Relaxed structures from a DFT study of interstitial H in amorphous Ga-Zn oxide (Ga:Zn = 1:2)

They can include metastable forms and reference structures, such as a clean host or a free molecule. Learned potentials proposed many of the starting structures, and made any amorphous part.

A periodic cell (Ga24HO84Zn48, charge +1), relaxed in r2SCAN:
157
Lattice="12.67 0 0 0 12.67 0 0 0 12.67" pbc="T T T"
Ga 0.434 9.072 0.016
O 8.659 10.027 0.242
Zn 3.196 10.617 0.224
O 6.671 7.975 0.436
O 11.792 10.299 0.565
Zn 5.817 0.527 0.655
O 4.081 12.278 0.788
Zn 7.152 6.157 0.888
O 11.977 0.92 1.086
Zn 8.835 3.805 1.056
Zn 10.225 9.28 1.116
Zn 6.878 9.936 1.082
Ga 10.127 0.682 1.197
Zn 1.037 6.065 1.214
Zn 4.316 5.796 1.334
Ga 10.296 6.243 1.3
O 1.179 8.024 1.432
O 8.957 2.022 1.637
Zn 12.124 11.714 1.9
O 2.673 5.431 2.123
O 8.721 5.566 2.059
O 11.935 5.786 2.147
O 2.942 10.212 2.073
O 6.222 1.028 2.441
O 5.862 6.165 2.462
O 10.215 12.036 2.498
O 10.371 7.963 2.588
Zn 4.455 11.303 2.566
Ga 2.183 8.796 2.84
O 5.973 9.998 2.752
Ga 7.756 1.805 3.053
Zn 5.646 8.005 3.197
O 0.629 11.486 3.305
Zn 7.333 5.229 3.45
Zn 12.135 7.484 3.388
Zn 12.052 4.455 3.596
Ga 2.798 4.594 3.71
O 3.706 8.073 3.691
Zn 4.951 1.659 3.78
O 7.152 3.35 3.84
Zn 2.016 12.562 3.871
O 3.898 12.565 3.923
O 3.711 3.063 4.031
Zn 9.213 8.082 4.052
O 0.785 8.736 4.086
O 1.11 3.995 4.345
Ga 9.923 11.972 4.329
O 8.618 0.889 4.375
O 10.535 3.736 4.448
O 7.322 8.192 4.481
Zn 6.854 10.213 4.494
Ga 0.091 10.389 4.679
O 10.95 10.321 4.757
O 12.048 6.26 4.996
O 8.529 10.929 5.08
Zn 10.227 2.065 5.209
O 1.351 0.966 5.322
Zn 2.28 2.566 5.331
O 8.153 5.611 5.253
O 2.958 5.663 5.276
Ga 3.647 7.428 5.391
Zn 10.113 5.253 5.52
O 10.878 0.337 5.572
O 5.673 1.201 5.748
Zn 7.545 3.709 5.721
Zn 4.492 12.177 5.741
Zn 0.999 5.399 5.772
O 5.364 6.798 5.773
O 9.791 8.049 5.919
O 5.647 10.668 5.931
Ga 7.177 7.059 6.021
Zn 7.635 0.791 6.06
O 1.081 10.925 6.146
Ga 9.576 9.882 6.227
Zn 11.589 7.458 6.479
Zn 4.635 5.162 6.586
O 8.794 2.517 6.666
O 2.74 8.096 6.793
Ga 1.512 12.635 6.835
O 6.005 3.84 6.891
O 3.24 2.897 6.995
Ga 4.944 2.227 7.102
O 3.327 12.565 7.244
O 10.702 5.711 7.343
Zn 1.644 9.547 7.34
Zn 11.239 12.428 7.352
O 8.003 9.574 7.491
Ga 6.569 10.758 7.5
O 10.584 10.603 7.603
O 7.516 12.379 7.638
O 0.978 5.128 7.721
O 0.016 8.387 7.739
O 7.503 6.732 7.813
Zn 2.171 6.824 8.102
O 0.3 0.209 8.195
O 3.726 5.605 8.199
Ga 9.658 2.605 8.314
O 11.449 3.066 8.36
Zn 2.599 3.961 8.422
Ga 11.944 4.824 8.424
Zn 9.367 6.544 8.386
Ga 11.517 9.43 8.703
O 10.08 0.82 8.765
O 5.633 2.08 8.811
Zn 6.744 3.744 8.755
Zn 3.809 11.557 8.789
O 5.489 10.54 8.961
O 2.292 10.317 9.059
Ga 8.537 12.578 9.141
O 10.119 8.276 9.22
Ga 8.593 9.373 9.216
H 5.029 8.271 9.385
Zn 12.217 1.494 9.486
O 8.529 3.452 9.468
Ga 6.95 6.736 9.615
O 5.16 7.432 9.86
O 5.972 5.059 9.985
O 11.817 5.614 10.079
Ga 4.049 5.748 10.074
O 2.48 7.101 10.066
O 8.889 10.982 10.088
Zn 0.974 11.277 10.108
O 8.693 6.243 10.238
O 11.964 10.298 10.182
Ga 5.759 1.105 10.325
O 3.081 4.118 10.283
O 7.392 8.537 10.3
O 7.465 0.434 10.549
Zn 2.691 9.002 10.496
O 4.333 12.554 10.493
Zn 0.891 6.41 10.869
Zn 10.743 7.195 10.868
Zn 5.462 10.832 10.896
O 0.049 0.036 11.017
O 12.541 2.679 11.058
Zn 8.765 4.539 11.084
Zn 11.233 11.442 11.522
O 12.462 7.771 11.624
O 4.281 9.467 11.642
Zn 1.961 3.558 11.679
Zn 5.702 3.991 11.706
Zn 11.809 4.329 11.673
O 1.666 10.125 11.812
Ga 8.272 11.61 11.796
O 5.351 2.042 11.915
Zn 5.148 7.801 11.924
Zn 3.507 0.837 12.049
Zn 8.277 8.261 11.965
O 4.577 5.876 12.114
O 9.787 12.557 12.239
Ga 0.31 1.335 12.283
O 0.91 5.048 12.285
O 6.538 11.475 12.466
O 2.046 1.867 12.569
O 7.367 4.484 12.558
O 10.2 4.697 12.601
O 9.917 7.52 12.657

A periodic cell (Ga24HO84Zn48, charge +1), relaxed in HSE06:
157
Lattice="12.67 0 0 0 12.67 0 0 0 12.67" pbc="T T T"
Ga 0.441 9.069 0.022
O 8.665 10.022 0.24
Zn 3.212 10.597 0.223
O 6.681 7.967 0.424
O 11.803 10.293 0.575
Zn 5.826 0.52 0.659
O 4.089 12.268 0.785
Zn 7.152 6.149 0.892
Zn 8.839 3.8 1.041
O 11.975 0.925 1.078
Zn 10.232 9.27 1.108
Zn 6.879 9.928 1.075
Ga 10.129 0.688 1.202
Zn 1.035 6.053 1.225
Zn 4.317 5.784 1.343
Ga 10.293 6.236 1.293
O 1.185 8.016 1.425
O 8.96 2.023 1.647
Zn 12.125 11.725 1.909
O 8.724 5.56 2.05
O 2.673 5.408 2.121
O 11.926 5.785 2.146
O 2.964 10.175 2.062
O 6.224 1.043 2.437
O 5.866 6.165 2.459
O 10.226 12.053 2.505
O 10.356 7.962 2.59
Zn 4.445 11.292 2.57
Ga 2.18 8.785 2.836
O 5.98 9.992 2.751
Ga 7.756 1.805 3.058
Zn 5.638 8.004 3.203
O 0.655 11.477 3.29
Zn 7.344 5.224 3.445
Zn 12.117 7.485 3.393
Zn 12.046 4.447 3.591
Ga 2.784 4.575 3.705
O 3.695 8.058 3.693
Zn 4.94 1.645 3.777
O 7.161 3.35 3.84
Zn 2.007 12.592 3.873
O 3.893 12.553 3.924
O 3.69 3.045 4.014
Zn 9.205 8.101 4.063
O 0.779 8.74 4.069
O 1.102 3.991 4.345
Ga 9.93 11.972 4.332
O 8.606 0.883 4.378
O 10.537 3.742 4.457
O 7.31 8.186 4.49
Zn 6.852 10.208 4.5
Ga 0.108 10.397 4.67
O 10.972 10.339 4.765
O 12.049 6.266 5
O 8.548 10.902 5.052
Zn 10.206 2.068 5.207
O 1.349 0.972 5.33
Zn 2.276 2.571 5.342
O 2.954 5.648 5.264
O 8.15 5.614 5.254
Ga 3.636 7.41 5.387
Zn 10.118 5.261 5.524
O 10.871 0.345 5.567
Zn 7.538 3.717 5.721
Zn 4.488 12.179 5.745
O 5.664 1.206 5.755
Zn 0.994 5.395 5.768
O 5.35 6.789 5.777
O 9.804 8.066 5.917
O 5.657 10.681 5.936
Ga 7.159 7.049 6.014
Zn 7.626 0.805 6.068
O 1.096 10.927 6.137
Ga 9.585 9.892 6.23
Zn 11.592 7.467 6.482
Zn 4.625 5.151 6.586
O 8.789 2.525 6.67
O 2.714 8.077 6.775
Ga 1.509 12.633 6.835
O 6.002 3.836 6.895
O 3.245 2.901 7
Ga 4.943 2.228 7.108
O 3.319 12.565 7.245
O 10.704 5.722 7.348
Zn 1.641 9.545 7.338
Zn 11.229 12.444 7.35
O 8.01 9.59 7.495
Ga 6.574 10.766 7.501
O 10.581 10.617 7.604
O 7.523 12.38 7.638
O 0.971 5.127 7.72
O 0.002 8.414 7.741
O 7.5 6.75 7.802
Zn 2.187 6.817 8.108
O 0.292 0.233 8.176
O 3.729 5.597 8.205
Ga 9.651 2.606 8.318
O 11.434 3.079 8.372
Zn 2.593 3.964 8.426
Ga 11.939 4.831 8.423
Zn 9.364 6.57 8.375
Ga 11.506 9.449 8.705
O 10.065 0.826 8.766
O 5.625 2.073 8.814
Zn 6.735 3.733 8.763
Zn 3.805 11.564 8.792
O 5.494 10.559 8.957
O 2.293 10.318 9.059
Ga 8.529 12.582 9.147
O 10.116 8.291 9.224
Ga 8.586 9.378 9.216
H 5.044 8.264 9.387
Zn 12.222 1.498 9.486
O 8.521 3.441 9.47
Ga 6.955 6.731 9.602
O 5.169 7.425 9.852
O 5.972 5.061 9.984
O 11.823 5.616 10.076
Ga 4.052 5.74 10.076
O 2.49 7.095 10.069
O 8.87 10.985 10.087
Zn 0.975 11.248 10.142
O 8.691 6.24 10.219
O 11.949 10.312 10.183
Ga 5.755 1.104 10.329
O 3.08 4.119 10.287
O 7.399 8.526 10.291
O 7.457 0.433 10.549
Zn 2.706 9.002 10.489
O 4.331 12.56 10.498
Zn 0.894 6.415 10.875
Zn 10.758 7.202 10.862
Zn 5.459 10.843 10.896
O 0.065 0.037 11.026
O 12.547 2.675 11.061
Zn 8.758 4.545 11.076
Zn 11.249 11.454 11.542
O 12.473 7.788 11.61
O 4.293 9.461 11.633
Zn 1.959 3.563 11.686
Zn 5.7 3.996 11.711
Zn 11.814 4.33 11.665
O 1.673 10.112 11.816
Ga 8.279 11.604 11.798
O 5.351 2.04 11.916
Zn 5.164 7.793 11.91
Zn 8.283 8.265 11.962
Zn 3.52 0.851 12.07
O 4.581 5.869 12.12
Ga 0.316 1.338 12.284
O 0.908 5.052 12.285
O 9.782 12.554 12.252
O 6.551 11.473 12.465
O 2.045 1.873 12.575
O 7.369 4.479 12.552
O 10.203 4.691 12.594
O 9.925 7.511 12.652

A periodic cell (Ga24O84Zn48), relaxed in r2SCAN:
156
Lattice="12.67 0 0 0 12.67 0 0 0 12.67" pbc="T T T"
Ga 0.52 9.074 0.062
O 8.663 9.963 0.154
Zn 3.336 10.608 0.179
O 6.69 7.897 0.399
Zn 5.833 0.454 0.608
O 11.833 10.279 0.563
O 4.073 12.294 0.822
Zn 7.119 6.089 0.901
Zn 8.858 3.787 1.036
Zn 10.226 9.264 1.044
Zn 6.869 9.861 0.993
O 11.977 0.897 1.087
Ga 10.129 0.662 1.194
Zn 1.017 6.051 1.223
Ga 10.295 6.244 1.285
Zn 4.323 5.692 1.494
O 1.198 7.996 1.476
O 8.979 2.014 1.646
Zn 12.128 11.693 1.9
O 2.948 10.191 2.043
O 8.736 5.551 2.06
O 2.618 5.389 2.171
O 11.92 5.783 2.166
O 6.218 1.02 2.409
O 5.891 6.149 2.53
O 10.216 12.015 2.493
O 10.369 7.976 2.568
Zn 4.463 11.273 2.551
O 5.992 9.967 2.7
Ga 2.199 8.795 2.854
Ga 7.742 1.804 3.033
Zn 5.658 7.999 3.204
O 0.631 11.459 3.31
Zn 12.123 7.492 3.394
Zn 7.386 5.231 3.475
Zn 12.02 4.48 3.637
Ga 2.744 4.537 3.743
O 3.717 8.062 3.697
Zn 4.934 1.615 3.761
O 7.158 3.348 3.839
Zn 2.027 12.533 3.852
O 3.905 12.522 3.922
O 3.673 3.008 4.035
Zn 9.205 8.109 4.027
O 0.788 8.726 4.095
Ga 9.918 11.973 4.32
O 8.612 0.894 4.357
O 1.064 3.967 4.403
Zn 6.855 10.219 4.44
O 10.505 3.769 4.495
O 7.319 8.191 4.487
Ga 0.097 10.374 4.697
O 10.956 10.328 4.774
O 12.024 6.269 5.027
O 8.533 10.906 5.035
Zn 10.203 2.076 5.206
O 1.339 0.921 5.301
O 2.952 5.634 5.275
O 8.13 5.612 5.301
Zn 2.252 2.525 5.362
Ga 3.638 7.402 5.39
O 10.86 0.349 5.559
Zn 10.082 5.271 5.59
O 5.652 1.183 5.74
Zn 7.515 3.709 5.729
Zn 0.988 5.421 5.788
O 5.356 6.795 5.781
Zn 4.467 12.152 5.755
O 9.771 8.056 5.897
O 5.672 10.677 5.892
Zn 7.621 0.842 6.037
Ga 7.167 7.082 6.042
Ga 9.572 9.888 6.216
O 1.063 10.901 6.177
Zn 11.544 7.472 6.504
Zn 4.649 5.14 6.566
O 8.787 2.539 6.671
O 2.662 8.068 6.74
Ga 1.496 12.618 6.838
O 5.978 3.797 6.896
O 3.205 2.834 7.026
Ga 4.92 2.182 7.12
O 3.304 12.528 7.245
Zn 11.205 12.451 7.343
O 10.617 5.773 7.422
Zn 1.645 9.54 7.387
Ga 6.614 10.817 7.441
O 8.007 9.577 7.471
O 10.567 10.616 7.608
O 7.646 12.382 7.565
O 0.941 5.155 7.729
O 7.442 6.768 7.85
O 12.648 8.399 7.753
O 3.697 5.567 8.143
Zn 2.176 6.829 8.103
O 0.257 0.255 8.152
Ga 9.68 2.665 8.306
O 11.467 3.114 8.326
Zn 2.543 3.954 8.402
Ga 11.911 4.878 8.438
Zn 9.265 6.534 8.533
Ga 11.496 9.454 8.71
O 10.084 0.884 8.782
O 5.697 1.962 8.778
Zn 6.741 3.654 8.775
O 5.578 10.835 8.928
Zn 3.787 11.622 8.882
O 2.343 10.266 9.085
Ga 8.532 12.636 9.14
Ga 8.581 9.436 9.207
O 10.081 8.296 9.28
O 8.593 3.637 9.406
Zn 12.209 1.487 9.472
Ga 6.715 6.764 9.589
O 5.92 4.915 9.973
Ga 4.068 5.708 10.004
O 2.433 7.064 10.038
O 5.045 7.328 10.031
O 11.773 5.65 10.104
O 8.954 11.041 10.054
O 11.985 10.245 10.22
Zn 1.053 11.155 10.245
Ga 5.694 0.992 10.331
O 3.009 4.147 10.263
O 7.257 8.791 10.291
O 8.415 6.423 10.369
O 4.136 0.005 10.482
Zn 2.886 8.92 10.459
O 7.461 0.456 10.55
Zn 5.807 10.19 10.708
Zn 0.912 6.366 10.893
Zn 10.872 7.327 10.896
O 0.115 12.651 11.04
O 12.428 2.621 11.056
Zn 8.694 4.649 11.088
Zn 11.245 11.441 11.514
Zn 11.784 4.306 11.654
O 12.547 7.738 11.72
O 4.376 9.37 11.718
Zn 2.032 3.585 11.751
Zn 5.664 3.94 11.752
O 1.773 10.052 11.822
Ga 8.267 11.587 11.771
O 5.353 1.987 11.926
Zn 8.249 8.12 11.854
Zn 5.086 7.58 11.989
Zn 3.467 0.86 12.083
O 9.787 12.53 12.243
Ga 0.301 1.325 12.277
O 0.876 5.006 12.306
O 4.587 5.654 12.299
O 6.525 11.396 12.388
O 2.01 1.907 12.629
O 7.369 4.427 12.574
O 10.181 4.72 12.577
O 9.942 7.512 12.627

A periodic cell (Ga24HO84Zn48, net moment 1 μB), relaxed in r2SCAN:
157
Lattice="12.67 0 0 0 12.67 0 0 0 12.67" pbc="T T T"
Ga 0.493 9.116 0.04
O 8.661 9.945 0.069
Zn 3.402 10.65 0.09
O 6.715 11.678 0.134
O 6.674 7.936 0.379
O 11.805 10.308 0.543
Zn 5.81 0.603 0.688
O 4.054 12.333 0.803
Zn 7.142 6.144 0.903
Zn 10.21 9.277 1.007
Zn 6.882 9.947 0.994
O 11.945 0.936 1.082
Zn 8.83 3.809 1.066
Ga 10.09 0.682 1.174
Zn 1.022 6.062 1.224
Ga 10.297 6.252 1.278
Zn 4.327 5.687 1.485
O 1.145 8.016 1.453
O 8.949 2.035 1.661
O 3.015 10.13 1.936
Zn 12.107 11.728 1.882
O 8.733 5.586 2.066
O 2.621 5.402 2.166
O 11.92 5.79 2.153
O 6.16 1.165 2.481
O 5.886 6.169 2.509
O 10.375 7.992 2.534
Zn 4.44 11.293 2.515
O 10.205 12.043 2.481
O 5.966 9.965 2.688
Ga 2.2 8.814 2.807
Ga 7.729 1.855 3.072
Zn 5.635 8.029 3.169
O 0.664 11.453 3.246
Zn 12.137 7.521 3.356
Zn 7.373 5.265 3.484
Zn 12.006 4.494 3.624
O 3.697 8.063 3.673
Zn 4.888 1.648 3.826
Ga 2.728 4.57 3.751
Zn 2.003 12.582 3.835
O 7.211 3.404 3.903
O 3.878 12.528 3.902
Zn 9.21 8.099 3.996
O 3.649 3.051 4.084
O 0.806 8.747 4.07
Ga 9.916 12.006 4.308
O 8.6 0.91 4.373
O 1.048 3.993 4.4
Zn 6.887 10.243 4.367
O 10.507 3.782 4.508
O 7.329 8.205 4.45
Ga 0.114 10.398 4.656
O 10.974 10.36 4.742
O 12.032 6.298 4.992
O 8.546 10.919 5.014
Zn 10.191 2.092 5.221
O 1.309 0.949 5.288
O 2.931 5.669 5.282
O 8.138 5.656 5.3
Zn 2.209 2.562 5.381
Ga 3.63 7.436 5.375
O 10.862 0.365 5.56
Zn 10.09 5.311 5.565
Zn 4.448 12.134 5.729
O 5.615 1.178 5.761
Zn 7.532 3.769 5.795
Zn 0.968 5.441 5.786
O 5.35 6.815 5.756
O 5.679 10.682 5.798
O 9.808 8.067 5.859
Zn 7.587 0.867 6.04
Ga 7.155 7.123 6.009
O 1.07 10.926 6.142
Ga 9.602 9.896 6.172
Zn 4.631 5.168 6.548
Zn 11.583 7.497 6.476
O 8.777 2.525 6.698
O 2.702 8.11 6.755
Ga 1.493 12.641 6.821
O 5.909 3.788 6.862
Ga 4.871 2.174 7.136
O 3.149 2.813 7.061
O 3.3 12.539 7.223
Ga 6.615 10.806 7.346
Zn 11.204 12.447 7.343
O 10.665 5.791 7.387
Zn 1.663 9.58 7.358
O 8.027 9.595 7.425
O 10.581 10.602 7.587
O 7.59 12.387 7.56
O 0.939 5.164 7.725
O 0.019 8.403 7.74
O 7.453 6.853 7.817
H 8.034 4.686 7.968
O 3.699 5.601 8.142
Zn 2.165 6.853 8.085
O 0.264 0.258 8.15
Ga 9.663 2.61 8.338
O 11.436 3.111 8.351
Zn 2.542 3.98 8.41
Ga 11.91 4.872 8.435
Zn 9.297 6.572 8.454
Zn 6.761 3.655 8.736
Ga 11.53 9.455 8.694
O 10.073 0.828 8.77
O 5.685 1.997 8.789
O 5.481 10.7 8.76
Zn 3.772 11.65 8.88
O 2.304 10.305 9.077
Ga 8.497 12.613 9.13
O 10.112 8.299 9.242
Ga 8.626 9.452 9.156
Zn 12.226 1.495 9.479
O 8.551 3.355 9.597
Ga 6.802 6.677 9.585
O 5.922 4.927 9.953
Ga 4.066 5.746 9.999
O 2.452 7.079 10.033
O 5.136 7.352 10.015
O 11.783 5.646 10.1
Zn 5.524 9.417 10.102
O 8.914 11.031 10.058
O 7.344 8.649 10.188
O 11.975 10.312 10.178
Zn 1.024 11.245 10.205
Ga 5.669 1.02 10.345
O 3.004 4.186 10.263
O 8.52 6.303 10.284
O 4.096 0.062 10.445
O 7.402 0.401 10.532
Zn 2.686 8.95 10.494
Zn 0.912 6.375 10.881
Zn 10.859 7.304 10.87
O 0.076 0.038 11.027
O 12.484 2.67 11.043
Zn 8.727 4.589 11.115
Zn 11.201 11.469 11.48
O 12.564 7.822 11.606
O 4.325 9.32 11.626
Zn 2.003 3.592 11.723
Zn 5.668 3.966 11.743
Zn 11.783 4.321 11.664
O 1.741 10.136 11.824
Ga 8.211 11.65 11.781
O 5.328 2.04 11.922
Zn 8.247 8.17 11.855
Zn 3.449 0.884 12.076
Zn 5.03 7.571 12.058
O 9.776 12.564 12.214
Ga 0.287 1.358 12.286
O 0.874 5.039 12.302
O 4.55 5.672 12.27
O 1.997 1.933 12.642
O 7.357 4.471 12.584
O 10.186 4.7 12.604
O 9.941 7.497 12.598

A periodic cell (Ga24HO84Zn48, net moment 1 μB), relaxed in HSE06:
157
Lattice="12.67 0 0 0 12.67 0 0 0 12.67" pbc="T T T"
O 7.435 4.622 0.025
Ga 0.474 9.113 0.089
Zn 3.416 10.595 0.075
O 6.686 11.717 0.056
O 10.341 4.684 0.164
O 8.703 10.082 0.23
O 6.634 8.048 0.468
O 11.859 10.386 0.568
Zn 5.76 0.629 0.65
O 4.029 12.318 0.773
Zn 7.173 6.285 1.047
Zn 6.824 10.07 1.04
Ga 10.097 0.66 1.15
O 11.937 0.972 1.088
Zn 8.898 3.851 1.199
Zn 1.028 6.092 1.22
Ga 10.319 6.399 1.324
Zn 4.34 5.646 1.462
O 1.161 8.04 1.488
Zn 10.164 9.9 1.483
O 8.948 2 1.635
Zn 12.285 11.842 1.824
O 2.994 10.145 1.928
O 2.625 5.363 2.127
O 8.78 5.704 2.166
O 11.941 5.929 2.172
O 10.202 11.88 2.384
O 6.118 1.12 2.456
O 5.852 6.169 2.54
O 10.35 8.141 2.454
Zn 4.387 11.331 2.515
O 5.927 10.018 2.725
Ga 2.21 8.837 2.827
Ga 7.695 1.794 3.007
Zn 5.6 8.055 3.145
Zn 12.15 7.599 3.343
O 0.671 11.526 3.29
Zn 7.347 5.24 3.486
Zn 12.013 4.541 3.557
Ga 2.705 4.558 3.72
O 3.683 8.077 3.693
Zn 4.863 1.643 3.81
O 7.202 3.358 3.815
Zn 1.983 0.001 3.901
O 3.847 12.534 3.922
Zn 9.186 8.051 3.976
O 3.611 3.035 4.063
O 0.814 8.809 4.081
O 8.592 0.819 4.265
Ga 9.918 11.944 4.259
O 10.503 3.779 4.375
O 1.024 3.993 4.364
O 7.297 8.165 4.44
Zn 6.861 10.203 4.404
O 10.992 10.347 4.725
Ga 0.131 10.446 4.677
O 12.036 6.314 4.946
Zn 10.18 2.07 5.042
O 8.556 10.863 4.981
O 2.894 5.648 5.258
O 8.111 5.588 5.306
O 10.87 0.357 5.446
O 1.285 0.982 5.366
Zn 2.157 2.611 5.385
Ga 3.614 7.398 5.371
Zn 10.089 5.265 5.495
O 5.618 1.144 5.715
Zn 7.452 3.701 5.723
O 5.302 6.719 5.73
Zn 4.455 12.098 5.717
Zn 0.941 5.431 5.768
O 9.809 8.059 5.843
O 5.664 10.638 5.841
Zn 7.593 0.81 5.963
Ga 7.086 7.049 5.958
Ga 9.596 9.877 6.171
O 1.103 10.956 6.16
Zn 11.607 7.49 6.43
O 8.786 2.479 6.508
Zn 4.561 5.075 6.527
O 5.881 3.712 6.842
O 2.709 8.079 6.761
Ga 1.529 12.657 6.871
O 3.14 2.843 7.039
Ga 4.801 2.067 7.095
Zn 11.227 12.469 7.241
O 3.35 12.585 7.248
O 10.686 5.762 7.311
Zn 1.671 9.558 7.344
Ga 6.618 10.78 7.368
O 8.048 9.599 7.46
O 10.581 10.637 7.549
O 7.58 12.369 7.522
O 0.933 5.158 7.716
O 12.665 8.441 7.7
O 7.415 6.856 7.75
O 0.239 0.27 8.139
Ga 9.682 2.573 8.114
Zn 2.209 6.812 8.096
O 3.724 5.562 8.168
Zn 9.3 6.692 8.215
O 11.412 3.124 8.294
Zn 2.52 3.969 8.43
Ga 11.899 4.883 8.422
Ga 11.518 9.494 8.646
O 10.039 0.833 8.68
O 5.581 1.863 8.748
Zn 6.526 3.553 8.72
O 5.526 10.657 8.808
Zn 3.808 11.617 8.894
O 2.313 10.307 9.067
Ga 8.49 12.593 9.083
O 8.433 3.42 9.164
O 10.118 8.294 9.201
Ga 8.612 9.416 9.188
H 8.609 4.37 9.419
Zn 12.161 1.492 9.453
Ga 6.831 6.561 9.512
O 8.556 5.868 9.876
O 5.91 4.868 9.961
Ga 4.077 5.705 10.037
O 2.452 7.064 10.047
O 5.199 7.291 10.007
O 11.797 5.651 10.094
Zn 5.588 9.299 10.076
O 8.85 11.015 10.062
O 11.959 10.247 10.187
Zn 1.02 11.188 10.234
O 2.999 4.165 10.274
O 7.447 8.482 10.251
Ga 5.657 0.994 10.359
O 4.095 0.032 10.471
O 7.429 0.451 10.486
Zn 2.715 8.938 10.475
Zn 10.901 7.382 10.811
Zn 0.897 6.397 10.901
O 0.095 0.004 11.047
O 12.311 2.62 11.032
Zn 11.235 11.442 11.501
Zn 8.932 5.351 11.626
O 4.347 9.293 11.586
Zn 11.811 4.328 11.675
Zn 2.107 3.646 11.819
Zn 5.82 3.989 11.788
O 12.489 7.746 11.778
O 1.734 10.067 11.82
Ga 8.204 11.735 11.758
O 5.372 2.064 11.902
Zn 8.248 8.422 12.037
Zn 3.391 0.85 12.062
Zn 5.07 7.556 12.064
Ga 0.249 1.382 12.245
O 4.569 5.658 12.245
O 9.797 12.583 12.179
O 0.899 5.038 12.308
O 9.666 7.161 12.365
O 1.961 1.938 12.609

A periodic cell (Ga24HO84Zn48, charge -1), relaxed in r2SCAN:
157
Lattice="12.67 0 0 0 12.67 0 0 0 12.67" pbc="T T T"
Ga 0.477 9.101 0.035
O 8.654 9.957 0.102
Zn 3.399 10.662 0.071
O 6.716 11.703 0.16
O 6.672 7.946 0.381
O 11.784 10.286 0.551
Zn 5.806 0.618 0.728
O 4.05 12.342 0.816
Zn 7.128 6.14 0.896
Zn 8.827 3.809 0.998
Zn 6.877 9.96 1.013
O 11.938 0.954 1.073
Zn 10.183 9.264 1.07
Ga 10.084 0.701 1.171
Zn 0.979 6.025 1.262
Ga 10.278 6.254 1.296
O 1.13 7.998 1.449
Zn 4.315 5.72 1.521
O 8.951 2.062 1.659
Zn 12.104 11.733 1.848
O 3.001 10.129 1.908
O 8.706 5.547 2.025
O 2.605 5.393 2.175
O 11.887 5.778 2.172
O 6.165 1.308 2.471
O 5.884 6.2 2.518
Zn 4.409 11.292 2.517
O 10.201 12.045 2.456
O 10.32 7.952 2.566
O 5.955 10.037 2.69
Ga 2.201 8.814 2.79
Ga 7.751 1.925 3.098
Zn 5.663 8.081 3.217
O 0.647 11.561 3.238
Zn 12.131 7.597 3.337
Zn 7.347 5.256 3.497
O 3.698 8.067 3.665
Ga 2.708 4.544 3.753
Zn 11.942 4.67 3.826
Zn 2.003 12.661 3.832
Zn 4.892 1.643 3.859
O 3.874 12.533 3.904
O 7.275 3.435 4.045
O 0.802 8.853 4.019
O 3.609 3.01 4.068
Zn 9.145 7.754 4.076
O 8.641 0.927 4.327
Ga 9.954 12.046 4.29
Zn 6.924 10.353 4.359
O 1.043 4.005 4.451
O 7.257 8.404 4.482
Ga 0.116 10.478 4.636
O 10.511 3.821 4.694
O 10.976 10.417 4.714
O 12.286 6.409 4.938
O 8.287 6.123 4.959
O 8.539 11.08 5.108
O 1.31 0.963 5.32
Zn 10.222 2.082 5.275
O 3.015 5.632 5.28
Zn 2.171 2.6 5.42
Ga 3.648 7.416 5.362
O 10.93 0.366 5.551
Zn 4.429 12.13 5.736
O 5.637 1.147 5.756
Zn 1.066 5.482 5.828
O 5.37 6.828 5.768
O 5.671 10.702 5.798
Zn 7.582 3.585 5.949
Zn 9.683 5.046 5.89
O 9.864 8.138 5.883
Zn 7.631 0.649 5.998
Ga 7.154 7.257 6.001
Ga 9.617 9.931 6.128
O 1.077 10.943 6.141
Zn 11.608 7.466 6.41
Zn 4.706 5.169 6.569
O 2.686 8.082 6.728
O 8.768 2.174 6.752
Ga 1.495 12.647 6.84
O 5.906 3.734 6.924
H 8.481 4.592 6.98
Ga 4.863 2.117 7.142
O 3.147 2.779 7.081
O 3.305 12.545 7.246
Zn 1.642 9.56 7.334
Zn 11.2 12.449 7.35
O 10.757 5.86 7.37
O 7.999 9.552 7.412
Ga 6.579 10.75 7.366
O 10.55 10.618 7.591
O 7.529 12.327 7.633
O 0.019 8.412 7.723
O 0.973 5.135 7.758
O 7.455 6.815 7.778
O 3.719 5.598 8.14
Zn 2.179 6.847 8.093
O 0.265 0.25 8.171
Ga 9.629 2.557 8.348
O 11.393 3.11 8.343
Zn 2.572 3.968 8.421
Ga 11.916 4.863 8.423
Zn 9.317 6.601 8.385
Ga 11.521 9.45 8.669
O 5.618 1.922 8.815
Zn 6.705 3.573 8.797
O 5.419 10.623 8.753
O 10.104 0.793 8.854
Zn 3.752 11.628 8.894
Ga 8.629 9.446 9.137
O 2.282 10.289 9.066
Ga 8.503 12.587 9.146
O 10.114 8.303 9.238
Zn 12.184 1.483 9.487
O 8.507 3.392 9.517
Ga 6.83 6.663 9.554
O 5.927 4.922 9.95
Ga 4.084 5.744 9.994
O 2.462 7.071 10.038
O 5.162 7.335 10.022
O 11.799 5.637 10.093
Zn 5.529 9.379 10.119
O 8.902 11.006 10.082
O 8.555 6.288 10.223
O 7.358 8.635 10.188
O 11.957 10.323 10.153
Zn 1.005 11.24 10.189
O 3.043 4.176 10.277
Ga 5.657 0.964 10.373
Zn 2.673 8.949 10.492
O 4.092 12.659 10.495
O 7.405 0.39 10.551
Zn 0.903 6.383 10.878
Zn 10.828 7.274 10.863
O 0.076 0.025 11.048
O 12.484 2.667 11.031
Zn 8.719 4.574 11.059
Zn 11.188 11.459 11.474
O 12.542 7.829 11.58
O 4.312 9.305 11.63
Zn 2.016 3.613 11.733
Zn 5.646 3.958 11.746
Zn 11.785 4.32 11.652
O 1.726 10.129 11.822
Ga 8.209 11.653 11.801
O 5.309 2.026 11.923
Zn 8.248 8.194 11.867
Zn 3.444 0.891 12.09
Zn 5.029 7.558 12.069
O 9.775 12.571 12.214
Ga 0.285 1.367 12.281
O 0.873 5.045 12.303
O 4.548 5.668 12.3
O 7.344 4.477 12.54
O 1.994 1.946 12.64
O 10.176 4.706 12.555
O 9.929 7.499 12.603
